Relaxed surfaces of AlCo2Fe2 (I4/mmm)

Miller indices refer to the conventional cell with roughly a = 2.9 Å, c = 14.2 Å. A slab's termination, or an adsorbate's site, needn't be the most stable one. Unless it was free, the lattice is the bulk crystal's, which may come from another functional.

A (110) slab (5 Al, 10 Co and 10 Fe atoms, net moment 39.8 μB), relaxed in RPBE:
25
Lattice="4.0659 0 0 -2.033 7.2585 0 0 0 22.2718" pbc="T T F"
Al 0 0 6.942
Fe 0 2.824 7.095
Fe 2.033 4.434 7.095
Co 2.033 1.496 7.16
Co 0 5.762 7.16
Al 2.033 0 9.125
Co 0 1.494 9.109
Fe 2.033 2.885 9.088
Fe 0 4.374 9.088
Co 2.033 5.765 9.109
Al 0 0 11.136
Co 2.033 1.507 11.136
Fe 0 2.874 11.136
Fe 2.033 4.384 11.136
Co 0 5.752 11.136
Al 2.033 0 13.147
Co 0 1.494 13.163
Fe 2.033 2.885 13.184
Fe 0 4.374 13.184
Co 2.033 5.765 13.163
Co 2.033 1.496 15.112
Co 0 5.762 15.112
Fe 0 2.824 15.177
Fe 2.033 4.434 15.177
Al 0 0 15.329

A (110) slab with O added as an adsorbate (10 Al, 20 Co, 20 Fe and 1 O atoms, net moment 79.7 μB), relaxed in RPBE with the first 30 atoms held:
51
Lattice="2.033 7.2585 0 -8.1318 0 0 0 0 22.2718" pbc="T T F"
Al -4.066 0 5.692
Al 0 0 5.692
Fe -4.066 2.824 5.845
Fe 0 2.824 5.845
Fe -6.099 4.434 5.845
Fe -2.033 4.434 5.845
Co -6.099 1.496 5.91
Co -2.033 1.496 5.91
Co -4.066 5.762 5.91
Co 0 5.762 5.91
Fe -6.099 2.885 7.838
Fe -2.033 2.885 7.838
Fe -4.066 4.374 7.838
Fe 0 4.374 7.838
Al -6.099 0 7.875
Al -2.033 0 7.875
Co -4.066 1.494 7.859
Co 0 1.494 7.859
Co -6.099 5.765 7.859
Co -2.033 5.765 7.859
Al -4.066 0 9.886
Al 0 0 9.886
Co -6.099 1.507 9.886
Co -2.033 1.507 9.886
Fe -4.066 2.874 9.886
Fe 0 2.874 9.886
Fe -6.099 4.384 9.886
Fe -2.033 4.384 9.886
Co -4.066 5.752 9.886
Co 0 5.752 9.886
Al -2.036 0 11.878
Co -4.071 1.502 11.905
Co 0.004 1.489 11.902
Fe -6.108 2.892 11.939
Fe -2.025 2.887 11.941
Fe -4.061 4.371 11.944
Fe -0.001 4.383 11.913
Co -6.105 5.754 11.926
Co -2.031 5.751 11.93
Al -4.065 7.251 11.895
Co -2.055 1.447 13.838
Co -6.098 1.486 13.85
Fe -4.068 2.833 13.917
Co -4.071 5.747 13.866
Co 0.004 5.847 13.902
Al -8.115 0.007 14.05
Al -4.099 0.007 14.044
Fe -0.017 2.747 13.971
Fe -6.104 4.425 13.988
Fe -2.024 4.425 14.017
O -0.256 4.297 14.998

A (110) slab with O added as an adsorbate (10 Al, 20 Co, 20 Fe and 1 O atoms, net moment 79.6 μB), relaxed in RPBE with the first 30 atoms held:
51
Lattice="2.033 7.2585 0 -8.1318 0 0 0 0 22.2718" pbc="T T F"
Al -4.066 0 5.692
Al 0 0 5.692
Fe -4.066 2.824 5.845
Fe 0 2.824 5.845
Fe -6.099 4.434 5.845
Fe -2.033 4.434 5.845
Co -6.099 1.496 5.91
Co -2.033 1.496 5.91
Co -4.066 5.762 5.91
Co 0 5.762 5.91
Fe -6.099 2.885 7.838
Fe -2.033 2.885 7.838
Fe -4.066 4.374 7.838
Fe 0 4.374 7.838
Al -6.099 0 7.875
Al -2.033 0 7.875
Co -4.066 1.494 7.859
Co 0 1.494 7.859
Co -6.099 5.765 7.859
Co -2.033 5.765 7.859
Al -4.066 0 9.886
Al 0 0 9.886
Co -6.099 1.507 9.886
Co -2.033 1.507 9.886
Fe -4.066 2.874 9.886
Fe 0 2.874 9.886
Fe -6.099 4.384 9.886
Fe -2.033 4.384 9.886
Co -4.066 5.752 9.886
Co 0 5.752 9.886
Co -4.068 1.498 11.907
Co -0.006 1.481 11.916
Fe -6.1 2.883 11.926
Fe -2.033 2.892 11.915
Fe -4.072 4.376 11.932
Fe 0.002 4.379 11.939
Co -6.1 5.76 11.915
Co -2.026 5.768 11.921
Al -4.069 7.254 11.896
Al -0.003 7.251 11.913
Co -2.056 1.543 13.843
Co -6.092 1.495 13.852
Fe -4.079 2.84 13.923
Fe -0.006 2.814 13.915
Fe -2.039 4.426 13.912
Co -4.018 5.764 13.866
Co -0.027 5.764 13.921
Fe -6.104 4.384 13.96
Al -4.063 0.019 14.063
Al 0.007 0.101 14.163
O 1.578 5.856 15.086

A (110) slab (10 Al, 20 Co and 20 Fe atoms, net moment 79.5 μB), relaxed in RPBE with the first 30 atoms held:
50
Lattice="2.033 7.2585 0 -8.1318 0 0 0 0 22.2718" pbc="T T F"
Al -4.066 0 5.692
Al 0 0 5.692
Fe -4.066 2.824 5.845
Fe 0 2.824 5.845
Fe -6.099 4.434 5.845
Fe -2.033 4.434 5.845
Co -6.099 1.496 5.91
Co -2.033 1.496 5.91
Co -4.066 5.762 5.91
Co 0 5.762 5.91
Fe -6.099 2.885 7.838
Fe -2.033 2.885 7.838
Fe -4.066 4.374 7.838
Fe 0 4.374 7.838
Al -6.099 0 7.875
Al -2.033 0 7.875
Co -4.066 1.494 7.859
Co 0 1.494 7.859
Co -6.099 5.765 7.859
Co -2.033 5.765 7.859
Al -4.066 0 9.886
Al 0 0 9.886
Co -6.099 1.507 9.886
Co -2.033 1.507 9.886
Fe -4.066 2.874 9.886
Fe 0 2.874 9.886
Fe -6.099 4.384 9.886
Fe -2.033 4.384 9.886
Co -4.066 5.752 9.886
Co 0 5.752 9.886
Al -6.099 -0.001 11.897
Co -4.066 1.494 11.912
Co 0 1.493 11.912
Fe -6.098 2.885 11.933
Fe -2.033 2.884 11.933
Fe -4.065 4.374 11.933
Fe 0 4.373 11.933
Co -6.099 5.764 11.911
Co -2.032 5.764 11.913
Al 0 7.257 11.897
Co -6.099 1.495 13.862
Co -2.033 1.496 13.861
Fe -4.066 2.825 13.929
Fe 0.001 2.824 13.929
Fe -6.099 4.432 13.928
Fe -2.033 4.432 13.928
Co -4.065 5.761 13.862
Co 0.001 5.761 13.861
Al -4.065 -0.001 14.081
Al 0 0 14.08
